Relaxed structures from a DFT study of these cases:
- a Ga vacancy near the interface of amorphous Al2O3 on amorphous InGaZnO4
- a Ga vacancy with added H near the interface of amorphous Al2O3 on amorphous InGaZnO4

They can include metastable forms and reference structures, such as a clean host or a free molecule. Learned potentials proposed many of the starting structures, and made any amorphous part.

A periodic cell (Al52Ga19In20O158Zn20, net moment 1 μB), relaxed in r2SCAN:
269
Lattice="11 0 0 0 11 0 0 0 25.6374" pbc="T T T"
O 7.58 9.489 0.239
Ga 8.27 3.721 0.299
O 0.282 9.913 0.25
In 2.566 3.929 0.496
Zn 6.859 0.238 0.642
O 5.703 7.164 0.628
Zn 3.623 0.493 0.706
O 8.959 5.302 1.04
Ga 5.684 5.284 1.093
In 10.936 6.126 1.122
In 3.579 7.507 1.099
O 1.384 7.695 1.115
In 9.411 9.089 1.093
O 5.883 3.227 1.179
O 3.829 5.378 1.311
O 3.099 2.186 1.621
O 9.043 2.634 1.599
Zn 10.941 2.87 1.643
O 3.344 9.745 1.595
O 0.412 0.962 1.747
Zn 1.478 9.609 1.848
O 5.587 0.311 2.154
O 0.894 4.451 2.152
O 9.653 7.478 2.509
Ga 5.76 2.076 2.562
O 8.838 10.5 2.613
O 6.397 5.544 2.879
Zn 8.432 5.744 2.898
Ga 10.421 0.281 3.125
O 4.371 7.686 3.099
Ga 2.854 1.97 3.41
Zn 8.786 2.799 3.504
O 0.435 9.684 3.504
In 4.354 9.884 3.473
O 1.123 6.7 3.689
O 7.104 1.943 3.836
O 4.593 2.662 3.902
Ga 1.325 4.842 3.929
Ga 10.757 7.914 3.934
Zn 5.017 4.68 4.028
O 2.92 0.318 4.162
O 9.251 4.502 4.22
O 1.631 2.952 4.314
Zn 2.94 7.098 4.304
In 6.087 7.361 4.32
O 6.18 9.443 4.364
In 7.623 10.926 4.425
O 10.015 1.448 4.46
O 3.198 5.148 4.55
Zn 1.646 10.06 5.037
O 7.937 6.912 5.089
O 3.101 8.819 5.129
Ga 5.721 2.343 5.512
Zn 0.019 2.773 5.576
O 6.178 4.155 5.571
O 10.637 8.041 5.711
O 0.746 4.784 5.8
O 8.858 10.124 5.903
In 8.273 4.99 5.963
O 6.656 0.902 6.113
O 5.093 6.78 6.127
In 2.687 3.905 6.242
O 4.096 2.273 6.549
Zn 0.36 6.469 6.636
In 8.728 8.17 6.725
O 1 10.572 6.808
Zn 2.73 0.804 6.985
In 3.901 8.204 7.009
In 9.973 0.347 7.138
O 1.414 2.398 7.078
O 9.674 2.487 7.108
O 4.227 10.338 7.299
Zn 5.656 5.358 7.379
O 9.503 6.192 7.374
O 1.871 7.51 7.431
O 7.424 4.495 7.835
In 6.434 10.715 7.802
O 3.836 4.471 7.931
O 7.033 8.695 7.936
Ga 1.016 9.035 7.931
O 8.36 0.362 8.535
Ga 4.297 2.635 8.482
In 7.986 2.565 8.519
O 10.248 8.85 8.464
O 5.991 1.929 8.639
In 0.193 2.986 8.7
O 3.207 1.132 9.02
Zn 8.652 5.506 9.02
O 4.28 8.384 9.12
Ga 3.905 10.291 9.173
O 10.856 0.946 9.29
O 5.562 5.991 9.334
O 2.004 9.663 9.396
O 9.445 3.784 9.643
Ga 3.94 5.255 9.702
In 6.253 7.924 9.823
O 5.601 10.538 9.939
Zn 1.558 0.442 10.001
O 1.567 3.79 9.979
Ga 9.864 7.995 10.034
O 8.217 7.083 10.101
O 4.317 3.438 10.273
O 2.604 6.263 10.43
In 9.269 0.245 10.496
Zn 2.933 8.09 10.539
Zn 5.921 1.453 10.56
O 7.86 1.781 10.709
O 10.578 6.644 11.021
Ga 2.776 2.946 11.175
O 9.775 9.416 11.269
In 1.072 5.276 11.535
O 2.036 1.344 11.599
In 9.119 3.053 11.708
O 3.286 9.563 11.746
O 6.096 8.464 11.9
Zn 8.791 6.39 11.979
Zn 5.164 10.199 12.107
O 5.133 1.185 12.27
O 10.945 3.603 12.326
O 8.136 4.707 12.443
O 10.044 0.992 12.514
O 2.726 4.159 12.541
O 4.264 6.62 12.66
Ga 0.846 1.289 12.964
Ga 9.929 9.042 13.084
Ga 2.315 9.325 13.241
O 8.521 7.808 13.312
O 3.512 7.396 13.431
O 0.673 8.334 13.376
Zn 4.198 4.713 13.528
Ga 5.94 2.019 13.636
O 0.517 5.637 13.617
Ga 6.755 8.393 13.631
O 7.8 2.245 13.746
O 5.864 3.863 13.877
O 1.495 10.841 13.929
O 6.369 10.161 14.025
Al 0.063 4.016 14.111
Al 7.73 4.124 14.053
O 0.837 2.427 14.359
Al 0.669 7.025 14.593
O 9.609 10.039 14.587
In 9.311 1.137 14.78
O 9.419 3.818 14.865
O 7.488 5.622 15.038
O 3.111 9.212 14.987
O 5.772 7.625 15.209
O 5.369 1.465 15.349
O 4.153 5.715 15.354
Al 3.735 7.538 15.372
O 2.041 6.794 15.614
O 10.271 7.287 15.608
Al 1.984 10.455 15.647
Al 6.232 10.919 15.599
O 3.098 3.419 15.752
Al 5.857 5.751 15.816
O 0.705 4.286 16.006
Al 8.702 6.529 16.018
Al 9.874 9.026 16.048
Al 1.41 2.527 16.069
Al 2.47 5.073 16.058
O 7.856 0.339 16.205
O 2.283 1.026 16.296
O 8.241 8.277 16.35
Al 4.624 2.769 16.377
O 0.517 9.684 16.373
O 10.535 1.899 16.514
Al 9.792 3.587 16.686
O 5.78 4.121 16.708
O 5.549 9.771 16.752
Al 6.563 8.257 16.899
O 8.943 5.183 17.18
O 8.08 2.836 17.253
O 3.961 7.698 17.277
O 6.653 6.421 17.367
Al 7.286 4.364 17.609
O 2.768 10.175 17.644
Al 7.906 1.168 17.768
O 2.515 5.25 17.823
Al 4.239 9.341 17.849
O 4.316 1.981 17.908
O 1.561 2.624 18.031
Al 2.656 1.088 18.13
Al 1.02 9.609 18.084
Al 2.756 6.9 18.346
O 10.336 3.549 18.492
O 6.491 0.546 18.629
Al 10.897 1.813 18.615
Al 1.164 4.336 18.646
O 1.399 7.969 18.553
O 10.22 9.129 18.559
O 6.754 8.539 18.687
O 0.911 0.242 18.807
O 9.334 0.834 18.752
O 0.128 5.781 18.878
Al 7.214 6.824 19.138
Al 9.466 5.084 19.214
O 7.483 4.776 19.318
O 8.953 6.873 19.326
Al 10.711 7.47 19.273
Al 5.138 1.543 19.453
O 4.562 9.364 19.629
Al 9.491 10.325 19.655
Al 6.393 9.993 19.79
O 3.362 0.911 19.857
O 3.479 6.754 19.946
O 1.89 4.266 20.337
O 5.965 6.418 20.341
O 0.466 1.944 20.424
O 6.013 2.829 20.425
O 8.005 10.189 20.503
Al 0.984 0.23 20.714
Al 6.17 4.649 20.781
Al 4.857 7.781 20.76
O 2.074 9.783 20.826
O 5.581 0.381 20.864
O 9.785 4.734 20.936
Al 3.764 10.501 20.931
O 0.125 7.502 20.999
Al 2.962 5.494 21.064
O 10.457 10.401 21.081
Al 1.31 3.016 21.473
O 6.21 8.806 21.451
O 4.39 4.586 21.613
Al 6.612 1.687 21.804
Al 0.066 5.805 21.82
Al 1.675 8.2 21.777
O 3.617 8.267 22.009
Al 7.608 9.631 22.133
O 8.283 2.349 22.229
O 1.836 6.299 22.156
O 7.206 4.875 22.288
Al 8.887 4.206 22.386
O 1.021 0.498 22.526
O 2.706 2.474 22.491
O 0.443 3.988 22.631
O 3.871 10.947 22.732
Al 4.152 3.395 22.909
Al 10.622 10.265 22.874
O 6.997 0.117 22.989
O 9.072 9.088 22.981
O 5.629 2.445 23.096
O 9.791 5.959 23.085
Al 2.487 0.873 23.321
O 0.783 8.884 23.275
O 5.034 6.448 23.546
Al 4.149 7.912 23.639
Al 6.583 5.765 23.704
Al 5.355 10.828 23.704
Al 9.278 7.476 23.766
Al 8.714 1.724 23.856
O 10.012 0.535 24.176
O 9.32 3.539 24.187
O 7.581 7.175 24.191
O 5.373 9.13 24.244
Al 0.105 3.921 24.328
O 4.061 3.493 24.675
O 2.835 8.044 24.766
O 2.178 0.528 24.98
Al 5.719 2.67 24.999
Al 1.052 8.4 25.016
O 5.186 0.839 25.149
O 6.674 4.594 25.07
O 7.5 1.954 25.151
O 1.004 5.141 25.192
O 10.263 7.681 25.226
Al 6.567 8.228 25.21
O 0.588 2.567 25.346
Al 0.472 0.737 25.52

A periodic cell (Al52Ga19In20O158Zn20, charge +1), relaxed in r2SCAN:
269
Lattice="11 0 0 0 11 0 0 0 25.6374" pbc="T T T"
O 7.586 9.491 0.221
O 0.29 9.921 0.246
Ga 8.299 3.744 0.313
In 2.581 3.945 0.489
O 5.71 7.182 0.645
Zn 6.941 0.257 0.682
Zn 3.567 0.521 0.672
Ga 5.699 5.3 1.085
O 8.968 5.312 1.104
In 10.943 6.144 1.145
In 3.584 7.511 1.089
O 1.395 7.716 1.125
In 9.42 9.095 1.053
O 5.861 3.229 1.174
O 3.842 5.382 1.314
O 3.108 2.192 1.63
O 9.084 2.644 1.606
Zn 10.981 2.892 1.633
O 3.353 9.804 1.604
O 0.425 0.976 1.75
Zn 1.477 9.63 1.85
O 0.923 4.472 2.161
O 5.816 0.285 2.343
O 9.629 7.526 2.514
O 8.811 10.591 2.487
Ga 5.772 2.114 2.57
O 6.388 5.548 2.879
Zn 8.43 5.796 2.965
Ga 10.386 0.304 3.096
O 4.308 7.689 3.1
Ga 2.825 1.999 3.417
Zn 8.822 2.869 3.495
O 0.401 9.718 3.496
In 4.28 9.877 3.507
O 1.065 6.727 3.687
O 7.134 2.091 3.822
O 4.573 2.681 3.898
Ga 1.334 4.883 3.938
Ga 10.72 7.964 3.943
Zn 4.983 4.696 3.981
In 7.396 10.93 4.141
O 2.889 0.351 4.172
O 1.629 3.003 4.341
O 9.312 4.524 4.287
Zn 2.874 7.128 4.288
In 6.009 7.327 4.345
O 10.089 1.445 4.51
O 6.047 9.396 4.465
O 3.193 5.188 4.559
O 7.894 6.871 5.045
Zn 1.592 10.141 5.047
O 2.998 8.844 5.131
Ga 5.684 2.413 5.498
Zn 0.019 2.976 5.59
O 6.135 4.22 5.578
O 8.715 10.081 5.573
O 10.583 8.087 5.726
O 0.788 4.879 5.838
O 6.58 0.908 5.942
In 8.251 4.976 6.005
O 5.03 6.83 6.179
In 2.707 3.953 6.282
In 9.81 0.519 6.548
O 4.107 2.303 6.605
In 8.651 8.214 6.617
Zn 0.291 6.527 6.69
O 0.856 10.676 6.773
O 9.649 2.626 7.032
In 3.761 8.227 7.005
Zn 2.675 0.872 7.068
O 1.414 2.462 7.106
O 4.199 10.361 7.328
Zn 5.614 5.379 7.385
O 9.416 6.264 7.414
O 1.729 7.635 7.495
In 6.382 10.74 7.592
O 7.371 4.479 7.868
O 7.009 8.764 7.851
O 3.844 4.489 7.968
Ga 0.873 9.188 7.952
O 8.396 0.408 8.17
Ga 4.346 2.635 8.544
In 7.996 2.557 8.516
O 10.12 8.989 8.566
O 6.007 1.785 8.673
In 0.176 2.992 8.731
O 3.262 1.118 9.088
Zn 8.601 5.5 9.073
O 4.19 8.374 9.095
Ga 3.928 10.287 9.218
O 5.537 6.024 9.345
O 1.956 9.721 9.394
O 10.928 1.059 9.475
O 9.4 3.759 9.659
Ga 3.918 5.277 9.74
In 6.19 7.97 9.668
O 1.597 3.803 9.981
In 9.301 10.977 10.018
Zn 1.605 0.472 10.13
O 8.1 7.14 10.133
Ga 9.798 7.956 10.053
O 5.643 10.29 10.107
O 4.343 3.472 10.286
O 2.59 6.29 10.486
Zn 2.79 8.132 10.482
Zn 6.078 1.226 10.58
O 8.006 1.53 10.603
O 10.481 6.534 10.922
Ga 2.803 2.98 11.2
O 9.769 9.415 11.259
In 1.031 5.258 11.522
O 2.135 1.375 11.701
In 9.165 2.822 11.736
O 3.239 9.583 11.734
Zn 8.754 6.311 11.993
O 5.167 1.192 12.244
O 5.716 8.036 12.232
O 10.966 3.539 12.304
Zn 5.021 10.218 12.267
O 8.195 4.584 12.395
O 2.756 4.256 12.516
O 4.638 6.985 12.509
O 10.088 0.972 12.752
Ga 0.896 1.296 13.032
Ga 9.915 9.118 13.085
O 8.473 7.853 13.206
O 0.648 8.324 13.342
Ga 2.314 9.277 13.267
O 3.652 7.456 13.366
Ga 5.937 2.049 13.621
O 0.394 5.634 13.576
O 7.786 2.218 13.709
Zn 4.119 4.609 13.675
Ga 6.793 8.323 13.821
O 5.869 3.884 13.886
Al 7.761 4.095 14.026
O 6.302 10.106 13.969
O 1.528 10.816 13.956
Al 0.064 3.988 14.083
O 0.997 2.506 14.356
Al 0.641 7.006 14.556
O 9.578 9.975 14.651
In 9.322 1.103 14.788
O 9.435 3.752 14.861
O 7.527 5.622 15.005
O 3.144 9.208 15.001
O 5.35 1.446 15.315
O 4.199 5.715 15.349
Al 3.772 7.531 15.325
O 5.802 7.6 15.275
O 2.073 6.768 15.493
O 10.286 7.257 15.635
Al 6.212 10.902 15.569
O 3.146 3.446 15.748
Al 2.023 10.452 15.665
Al 5.901 5.713 15.828
O 0.718 4.295 16.031
Al 8.72 6.497 16.049
Al 1.447 2.533 16.078
Al 2.468 5.084 16.06
Al 9.907 8.991 16.111
O 7.826 0.331 16.174
O 2.333 1.033 16.299
O 8.242 8.247 16.343
Al 4.647 2.748 16.384
O 0.558 9.662 16.371
O 10.583 1.881 16.498
Al 9.824 3.558 16.681
O 5.82 4.088 16.705
O 5.574 9.751 16.748
Al 6.582 8.232 16.943
O 8.955 5.139 17.182
O 8.108 2.795 17.259
O 3.967 7.685 17.266
O 6.684 6.388 17.38
Al 7.314 4.314 17.631
O 2.793 10.171 17.643
Al 7.91 1.129 17.757
O 2.528 5.262 17.817
Al 4.256 9.326 17.845
O 4.348 1.971 17.916
O 1.593 2.618 18.032
Al 2.685 1.081 18.136
Al 1.05 9.596 18.079
Al 2.785 6.898 18.363
O 10.357 3.524 18.492
O 10.219 9.102 18.507
O 6.505 0.518 18.638
Al 10.916 1.791 18.604
Al 1.183 4.326 18.639
O 1.418 7.959 18.56
O 9.353 0.793 18.72
O 6.778 8.511 18.71
O 0.931 0.225 18.802
O 0.142 5.763 18.87
Al 9.489 5.056 19.218
Al 7.234 6.788 19.154
O 7.502 4.747 19.334
O 8.973 6.848 19.318
Al 10.728 7.449 19.264
Al 5.158 1.522 19.466
O 4.581 9.345 19.627
Al 9.501 10.293 19.638
Al 6.409 9.974 19.805
O 3.386 0.896 19.861
O 3.503 6.738 19.958
O 1.904 4.26 20.335
O 0.478 1.929 20.415
O 6.025 2.808 20.447
O 5.983 6.396 20.354
O 8.024 10.18 20.51
Al 0.998 0.215 20.703
Al 6.181 4.628 20.797
Al 4.878 7.767 20.766
O 2.095 9.775 20.829
O 5.597 0.359 20.877
O 9.802 4.721 20.941
Al 3.787 10.485 20.944
O 0.139 7.49 20.991
Al 2.977 5.48 21.074
O 10.479 10.366 21.058
Al 1.314 3.009 21.466
O 6.231 8.79 21.455
O 4.405 4.571 21.63
Al 6.626 1.667 21.822
Al 0.082 5.798 21.819
Al 1.689 8.193 21.774
O 3.635 8.266 22.008
Al 7.618 9.627 22.143
O 8.292 2.347 22.247
O 1.851 6.295 22.159
O 7.215 4.862 22.303
Al 8.899 4.204 22.393
O 1.017 0.489 22.514
O 2.711 2.463 22.483
O 0.459 3.984 22.633
O 3.887 10.947 22.752
Al 4.161 3.371 22.913
Al 10.631 10.255 22.861
O 7.008 0.11 23.008
O 9.088 9.086 22.984
O 5.631 2.405 23.122
O 9.804 5.953 23.085
Al 2.485 0.864 23.302
O 0.794 8.877 23.271
O 5.045 6.45 23.569
Al 4.161 7.917 23.64
Al 6.595 5.765 23.711
Al 5.367 10.838 23.741
Al 9.291 7.472 23.763
Al 8.726 1.73 23.872
O 10.023 0.538 24.18
O 9.333 3.549 24.204
O 7.594 7.174 24.195
O 5.378 9.131 24.248
Al 0.119 3.935 24.329
O 4.069 3.479 24.678
O 2.846 8.053 24.77
O 2.162 0.532 24.96
Al 5.727 2.656 25.019
Al 1.062 8.405 25.013
O 6.698 4.607 25.092
O 5.21 0.819 25.226
O 7.517 1.961 25.175
O 1.007 5.157 25.205
O 10.28 7.675 25.224
Al 6.572 8.229 25.207
O 0.605 2.579 25.346
Al 0.462 0.747 25.509

A periodic cell (Al52Ga19In20O158Zn20, charge +1, net moment 2 μB), relaxed in r2SCAN:
269
Lattice="11 0 0 0 11 0 0 0 25.6374" pbc="T T T"
O 7.584 9.502 0.241
Ga 8.271 3.728 0.316
O 0.275 9.925 0.258
In 2.566 3.94 0.507
O 5.694 7.176 0.623
Zn 6.877 0.249 0.67
Zn 3.604 0.504 0.702
Ga 5.685 5.298 1.096
O 8.962 5.306 1.057
In 10.937 6.138 1.127
In 3.575 7.517 1.104
O 1.383 7.709 1.121
In 9.409 9.098 1.099
O 5.885 3.237 1.187
O 3.83 5.386 1.321
O 3.1 2.188 1.63
O 9.044 2.639 1.621
O 3.334 9.774 1.613
Zn 10.941 2.884 1.651
O 0.405 0.972 1.766
Zn 1.466 9.619 1.857
O 0.9 4.463 2.148
O 5.636 0.304 2.211
O 9.637 7.491 2.518
Ga 5.753 2.088 2.566
O 8.816 10.532 2.598
O 6.397 5.557 2.882
Zn 8.435 5.748 2.915
Ga 10.4 0.295 3.137
O 4.359 7.697 3.1
Ga 2.843 1.981 3.418
Zn 8.788 2.804 3.524
O 0.407 9.692 3.503
In 4.327 9.892 3.493
O 1.098 6.711 3.682
O 7.099 1.977 3.844
O 4.582 2.676 3.901
Ga 1.323 4.86 3.924
Ga 10.735 7.924 3.948
Zn 5.008 4.69 4.016
O 2.91 0.342 4.207
O 9.266 4.501 4.243
O 1.618 2.974 4.311
Zn 2.918 7.106 4.28
In 6.074 7.355 4.326
O 6.131 9.432 4.41
In 7.554 10.924 4.37
O 10.022 1.427 4.52
O 3.193 5.164 4.546
Zn 1.611 10.072 5.032
O 7.928 6.909 5.096
O 3.05 8.819 5.124
Ga 5.717 2.366 5.503
Zn 0.007 2.848 5.562
O 6.168 4.177 5.572
O 10.632 8.06 5.729
O 0.753 4.819 5.805
O 8.802 10.11 5.845
In 8.264 4.986 5.978
O 6.637 0.911 6.09
O 5.075 6.79 6.136
In 2.684 3.932 6.243
O 4.088 2.296 6.542
Zn 0.341 6.485 6.659
In 8.709 8.179 6.724
O 0.947 10.608 6.791
Zn 2.711 0.83 6.929
In 9.913 0.426 6.972
In 3.861 8.209 6.989
O 1.4 2.427 7.069
O 9.642 2.562 7.081
O 4.205 10.349 7.261
Zn 5.641 5.374 7.382
O 9.483 6.197 7.39
O 1.834 7.538 7.482
O 7.395 4.5 7.849
In 6.422 10.723 7.767
O 3.827 4.477 7.949
Ga 0.95 9.077 7.907
O 7.025 8.713 7.951
O 8.361 0.39 8.461
Ga 4.287 2.633 8.468
In 7.965 2.571 8.519
O 10.202 8.852 8.474
O 5.975 1.914 8.636
In 0.164 3.006 8.679
O 3.185 1.137 8.993
Zn 8.621 5.504 9.032
O 4.247 8.392 9.096
Ga 3.88 10.304 9.121
O 10.834 0.982 9.272
O 5.552 6.006 9.351
O 1.97 9.684 9.386
O 9.421 3.78 9.658
Ga 3.952 5.234 9.723
In 6.231 7.947 9.816
O 5.555 10.532 9.934
Zn 1.528 0.487 9.952
O 1.549 3.776 9.985
Ga 9.833 7.97 10.028
O 8.182 7.073 10.124
O 4.314 3.411 10.278
In 9.263 0.211 10.421
Zn 2.793 8.083 10.389
O 2.653 6.229 10.541
Zn 5.902 1.445 10.558
O 7.849 1.736 10.702
O 10.561 6.613 10.995
Ga 2.765 2.92 11.16
O 9.742 9.4 11.255
In 1.037 5.237 11.525
O 2.057 1.299 11.596
In 9.103 3.008 11.708
O 3.277 9.364 11.8
O 6.113 8.498 11.911
Zn 8.774 6.365 11.985
Zn 5.113 10.173 12.04
O 5.136 1.134 12.284
O 10.939 3.538 12.341
O 10.048 0.928 12.501
O 8.136 4.673 12.459
O 4.858 6.147 12.473
O 2.684 4.093 12.564
O 4.012 6.927 12.841
Ga 0.825 1.319 12.929
Ga 9.896 9.065 13.073
Ga 2.217 9.392 13.217
O 8.527 7.796 13.326
O 0.65 8.339 13.344
Ga 6.013 1.902 13.65
O 0.441 5.638 13.582
Ga 6.788 8.449 13.635
O 7.852 2.212 13.751
Zn 4.011 4.203 13.838
O 5.859 3.753 13.92
O 1.516 10.891 13.957
Al 0.045 4.01 14.121
Al 7.718 4.095 14.066
O 6.453 10.2 14.069
O 0.776 2.391 14.379
Al 0.647 7.024 14.553
O 9.63 10.015 14.614
In 9.358 1.102 14.784
O 9.411 3.827 14.904
O 3.14 9.15 14.884
O 7.478 5.62 15.023
O 5.756 7.647 15.213
O 4.161 5.759 15.305
O 5.41 1.432 15.388
O 2.075 6.807 15.5
Al 3.76 7.569 15.487
O 10.297 7.276 15.628
O 3.183 3.442 15.661
Al 2.053 10.452 15.658
Al 6.289 10.906 15.655
Al 5.862 5.769 15.802
O 0.78 4.299 15.945
Al 2.472 5.098 16.038
Al 8.718 6.518 15.991
Al 1.375 2.519 16.072
Al 9.904 9.015 16.09
O 7.909 0.335 16.25
O 2.314 1.054 16.285
O 8.254 8.258 16.345
Al 4.678 2.753 16.388
O 0.569 9.673 16.352
O 10.536 1.915 16.547
Al 9.72 3.564 16.718
O 5.773 4.145 16.706
O 5.56 9.752 16.767
Al 6.591 8.252 16.919
O 8.927 5.19 17.184
O 8.048 2.849 17.29
O 3.942 7.708 17.317
O 6.633 6.426 17.375
Al 7.264 4.399 17.629
O 2.8 10.176 17.585
Al 7.914 1.175 17.804
O 2.515 5.276 17.798
O 4.325 2.012 17.921
Al 4.264 9.352 17.889
O 1.579 2.654 18.009
Al 2.672 1.112 18.128
Al 1.04 9.623 18.067
Al 2.75 6.902 18.396
O 10.342 3.565 18.49
O 10.219 9.147 18.509
O 6.486 0.544 18.634
Al 10.908 1.825 18.617
Al 1.167 4.353 18.648
O 1.406 7.99 18.56
O 6.764 8.544 18.702
O 0.945 0.257 18.783
O 9.348 0.85 18.775
O 0.133 5.8 18.858
Al 9.47 5.103 19.221
Al 7.217 6.83 19.161
O 7.485 4.802 19.333
O 8.961 6.892 19.329
Al 10.714 7.486 19.27
Al 5.146 1.551 19.469
O 4.567 9.366 19.651
Al 9.494 10.324 19.651
O 3.378 0.907 19.846
Al 6.4 9.994 19.817
O 3.48 6.754 19.977
O 1.89 4.283 20.337
O 0.487 1.952 20.407
O 6.024 2.837 20.434
O 5.965 6.426 20.358
O 8.016 10.199 20.513
Al 0.998 0.235 20.707
Al 6.169 4.656 20.803
Al 4.865 7.784 20.797
O 2.086 9.794 20.823
O 5.587 0.389 20.875
O 9.794 4.749 20.937
O 0.139 7.511 20.992
Al 3.773 10.509 20.952
Al 2.962 5.495 21.095
O 10.478 10.391 21.063
Al 1.308 3.026 21.477
O 6.222 8.818 21.458
O 4.392 4.584 21.627
Al 6.622 1.696 21.821
Al 0.069 5.821 21.83
Al 1.681 8.215 21.787
O 3.618 8.292 22.023
Al 7.615 9.645 22.149
O 8.29 2.362 22.238
O 1.836 6.311 22.175
O 7.211 4.884 22.299
Al 8.896 4.223 22.396
O 1.02 0.514 22.514
O 2.704 2.485 22.492
O 0.437 3.995 22.634
O 3.875 10.968 22.746
Al 4.154 3.395 22.924
Al 10.627 10.277 22.871
O 7.001 0.13 23
O 9.083 9.101 22.983
O 5.63 2.444 23.11
O 9.788 5.974 23.085
Al 2.48 0.885 23.324
O 0.789 8.9 23.278
O 5.039 6.469 23.524
Al 6.584 5.78 23.713
Al 4.152 7.931 23.654
Al 5.359 10.849 23.725
Al 9.278 7.489 23.773
Al 8.722 1.742 23.867
O 10.019 0.548 24.175
O 9.323 3.555 24.198
O 7.581 7.191 24.196
Al 0.108 3.929 24.337
O 5.376 9.147 24.252
O 4.06 3.496 24.686
O 2.836 8.061 24.776
O 2.166 0.535 24.98
Al 5.722 2.679 25.015
Al 1.051 8.415 25.022
O 6.672 4.609 25.08
O 5.192 0.847 25.18
O 7.507 1.968 25.164
O 1.007 5.153 25.194
O 10.267 7.69 25.23
Al 6.568 8.243 25.217
O 0.587 2.576 25.357
Al 0.464 0.747 25.531
